Relaxed surfaces of AlTi4N3 (P63/mmc)

Miller indices refer to the conventional cell with roughly a = 3.0 Å, c = 23.4 Å. A slab's termination, or an adsorbate's site, needn't be the most stable one. Unless it was free, the lattice is the bulk crystal's, which may come from another functional.

A (0001) slab with Al2NTi2 beyond the crystal's formula (Al4N7Ti10), relaxed in r2SCAN:
21
Lattice="2.9787 0 0 -1.4893 2.5796 0 0 0 49.818" pbc="T T F"
Al -0.074 1.599 9.822
Ti 1.415 0.739 12.019
N 1.415 2.459 13.195
Ti -0.074 1.599 14.437
N 1.415 0.739 15.668
Ti 1.415 2.459 16.83
Al -0.073 1.598 19.055
Ti 1.418 2.457 21.297
N 1.418 0.737 22.446
Ti -0.071 1.597 23.649
N 1.418 2.457 24.909
Ti 1.419 0.737 26.168
N -0.07 1.597 27.372
Ti 1.419 2.456 28.521
Al 1.42 0.736 30.763
Ti 1.421 2.455 32.988
N -0.068 1.595 34.15
Ti 1.422 0.735 35.381
N 1.422 2.455 36.623
Ti -0.067 1.595 37.799
Al 1.422 0.735 39.996
